Relaxed surfaces of Li4Sr2CaGe2N6 (Cm)

Miller indices refer to the conventional cell with roughly a = 6.2 Å, b = 10.6 Å, c = 6.0 Å, beta = 94.0°. A slab's termination, or an adsorbate's site, needn't be the most stable one. Unless it was free, the lattice is the bulk crystal's, which may come from another functional.

A (20-1) slab (4 Ca, 8 Ge, 16 Li, 24 N and 8 Sr atoms), relaxed in r2SCAN with the first 30 atoms held:
60
Lattice="8.4038 0 0 1.8669 8.1938 0 0 0 25.4178" pbc="T T F"
Li 5.058 1.91 10.484
Li 2.986 4.508 10.484
Ge 9.059 7.227 10.703
Ca 6.776 5.406 11.072
N 9.279 5.424 11.139
N 7.35 7.842 11.139
N 0.23 0.184 11.304
Sr 9.036 2.89 11.357
Sr 4.825 8.168 11.357
N 3.267 2.606 11.567
N 6.372 3.098 11.615
N 4.436 5.525 11.615
Li 6.612 1.074 12.114
Ge 4.686 3.739 12.149
Li 2.516 6.208 12.114
Li 9.151 5.175 13.269
Li 7.079 7.773 13.269
Ge 2.881 2.298 13.487
Ca 0.598 0.477 13.856
N 3.101 0.495 13.924
N 1.172 2.913 13.924
Sr 7.051 3.24 14.141
N 4.323 3.449 14.089
Sr 4.725 6.155 14.141
N 6.662 0.596 14.399
N 7.36 5.872 14.351
N 2.061 6.363 14.399
Li 4.742 1.28 14.898
Li 2.301 4.339 14.898
Ge 8.779 7.004 14.933
Li 7.161 1.457 7.94
Li 3.011 6.658 7.94
Ge 5.021 4.006 8.276
Ca 2.741 2.186 8.366
N 5.243 2.189 8.389
N 3.299 4.625 8.389
Sr 9.062 4.88 8.477
Sr 6.772 7.751 8.477
N 6.398 5.105 8.701
N 9.453 7.541 8.747
N 8.772 2.279 8.863
N 4.171 8.046 8.863
Ge 0.601 0.479 9.368
Li 6.862 3.003 9.544
Li 4.452 6.023 9.544
Li 2.944 0.107 15.939
Li 0.758 2.847 15.939
Ge 6.961 5.553 16.249
N 7.197 3.739 16.634
N 5.245 6.187 16.634
N 1.159 0.925 16.837
Ca 4.73 3.773 16.8
N 8.4 6.702 16.836
Sr 6.954 1.198 17.083
N 4.25 1.395 17.059
N 2.304 3.834 17.059
Sr 2.713 6.514 17.083
Ge 2.538 2.025 17.271
Li 8.858 4.501 17.526
Li 6.356 7.637 17.526

A (010) slab (2 Ca, 4 Ge, 8 Li, 12 N and 4 Sr atoms), relaxed in r2SCAN:
30
Lattice="5.9302 0 0 0.26 6.169 0 0 0 24.5549" pbc="T T F"
Sr 3.897 5.254 7.792
Li 1.309 1.369 7.888
N 5.246 1.167 8.179
Li 5.997 3.066 8.208
N 2.11 3.306 8.165
Ca 3.525 2.077 9.578
N 5.618 4.563 9.632
N 2.136 6.155 9.576
Ge 5.863 0.32 9.681
Ge 1.603 4.229 9.669
N 2.163 3.367 11.242
N 5.269 1.141 11.252
Li 6.012 3.206 11.406
Sr 3.88 5.303 11.541
Li 1.349 1.277 11.594
Sr 3.75 2.219 13.014
Li 1.479 4.362 12.961
Li 5.882 0.121 13.149
N 2.033 0.282 13.313
N 5.399 4.226 13.303
Ge 1.473 1.144 14.886
N 5.488 1.479 14.923
Ge 5.993 3.404 14.874
N 2.006 3.07 14.979
Ca 3.655 5.161 14.977
Li 6.127 6.15 16.347
N 1.98 0.221 16.39
N 5.376 4.251 16.376
Li 1.439 4.454 16.667
Sr 3.767 2.17 16.763

A (131) slab (4 Ca, 8 Ge, 16 Li, 24 N and 8 Sr atoms), relaxed in r2SCAN with the first 27 atoms held:
60
Lattice="8.4038 0 0 2.0082 8.5054 0 0 0 25.1857" pbc="T T F"
Li 7.284 4.957 10.566
N 1.39 0.018 10.904
N 5.493 6.151 11.046
Sr 7.269 0.294 11.184
Ca 4.909 2.843 11.206
N 7.412 2.913 11.212
N 2.569 3.398 11.221
N 4.541 0.282 11.399
Sr 2.858 5.999 11.365
N 8.598 6.291 11.52
Li 9.053 4.017 11.799
Ge 6.912 6.936 12.049
Li 2.519 1.244 12.121
Ge 7.192 2.824 13.065
Li 5.212 5.446 13.118
Li 2.974 8.307 13.249
N 5.483 3.368 13.586
N 7.578 0.996 13.729
Sr 2.958 3.643 13.866
Ca 9.002 6.193 13.889
N 3.101 6.262 13.894
N 6.662 6.748 13.903
Sr 4.943 0.843 14.047
N 8.634 3.631 14.081
N 2.279 1.135 14.203
Li 4.742 7.367 14.481
Ge 0.593 1.781 14.731
Li 7.682 7.423 7.674
Li 3.176 1.524 7.946
Ge 9.351 4.63 8.174
N 7.722 5.302 8.209
Sr 7.045 2.495 8.439
N 1.368 2.843 8.433
Sr 5.223 5.548 8.399
Ca 2.757 8.066 8.49
N 5.286 8.089 8.527
N 6.914 0.049 8.707
N 4.538 2.92 8.84
N 2.501 5.428 8.762
Li 4.989 0.577 9.218
Ge 2.908 3.543 9.391
Li 8.658 6.679 9.525
Ge 5.092 7.987 10.375
Li 1.026 2.123 10.454
Li 6.677 4.695 14.729
Li 7.18 0.419 15.717
Ge 2.804 6.223 15.716
Li 5.238 3.005 15.797
N 9.559 6.775 16.269
N 3.241 4.39 16.392
N 5.173 1.071 16.458
Ca 2.817 1.101 16.596
N 8.757 1.593 16.59
N 4.349 6.99 16.676
Sr 8.98 4.115 16.837
Sr 7.157 7.166 16.773
N 6.406 4.479 16.879
Ge 4.783 5.184 16.967
Li 2.356 8.158 17.246
Li 6.66 2.072 17.285

A (11-1) slab (6 Ca, 12 Ge, 24 Li, 36 N and 12 Sr atoms), relaxed in r2SCAN with the first 38 atoms held:
90
Lattice="8.379 0 0 4.0131 11.3548 0 0 0 27.4912" pbc="T T F"
Li 8.387 3.72 11.73
Li 6.204 9.398 11.73
N 7.004 0.278 12.008
Sr 3.115 3.918 11.965
Li 6.091 4.153 12.001
N 4.821 5.956 12.008
Sr 9.311 9.595 11.965
Li 3.908 9.83 12.001
N 1.187 2.078 12.291
N 7.383 7.755 12.291
Ca 3.023 0.673 12.954
N 4.856 2.376 13.021
Ca 9.219 6.35 12.954
N 11.052 8.054 13.021
Ge 8.523 0.722 13.072
Ge 6.34 6.399 13.072
Ge 5.9 0.912 13.528
N 7.383 4.89 13.485
Ge 3.717 6.589 13.528
N 5.2 10.567 13.485
N 2.673 5.198 14.211
N 8.869 10.875 14.211
Li 6.204 3.335 14.256
Li 4.021 9.012 14.256
N 7.44 1.366 14.618
Sr 9.311 3.362 14.561
N 5.257 7.043 14.618
Sr 7.128 9.04 14.561
Li 3.908 3.222 14.753
Li 10.104 8.899 14.753
Li 4.021 5.399 15.761
Li 10.217 11.077 15.761
Li 3.908 0.154 16.031
N 2.638 1.957 16.038
Sr 7.128 5.596 15.995
Li 10.104 5.832 16.031
N 8.834 7.635 16.038
Sr 4.945 11.274 15.995
Sr 7.527 2.18 7.877
Sr 5.429 7.781 7.871
Li 4.058 1.64 8.037
N 9.215 4.084 8.125
N 7.01 9.792 8.116
Li 8.311 8 8.313
N 5.59 0.483 8.414
N 3.581 6.037 8.421
Li 1.764 2.406 8.506
Ge 2.43 4.704 8.882
Ge 8.515 10.424 9.015
N 0.83 0.718 9.063
N 7.089 6.386 9.083
Ca 11.385 10.472 9.163
Ca 5.277 4.819 9.33
N 3.409 3.121 9.41
Ge 5.894 10.546 9.441
Ge 8.165 4.889 9.469
N 9.556 8.983 9.574
N 4.827 9.156 10.143
N 7.073 3.466 10.17
Li 2.222 1.47 10.411
Li 8.315 7.24 10.425
Sr 2.964 7.377 10.374
Sr 5.304 1.697 10.554
N 7.378 11.08 10.648
Li 8.265 1.649 10.7
N 9.618 5.367 10.662
Li 5.996 7.344 10.724
N 5.215 3.784 16.5
N 11.433 9.488 16.466
Ca 4.857 7.993 16.929
Ca 7.032 2.333 16.984
Ge 4.175 2.388 17.217
N 8.871 4.075 17.17
Ge 10.354 8.081 17.175
N 6.673 9.736 17.168
N 5.221 0.859 17.516
Ge 1.549 2.572 17.527
N 3.023 6.534 17.494
Ge 7.726 8.223 17.637
Li 8.303 10.54 18.039
Li 2.137 4.863 18.053
N 6.657 6.795 18.166
N 0.641 1.138 18.371
Li 8.202 5.622 18.53
N 9.266 8.86 18.53
Li 5.899 10.929 18.491
N 3.041 3.112 18.612
Sr 4.789 5.194 18.675
Sr 10.932 10.763 18.678
Li 1.917 1.992 19.759
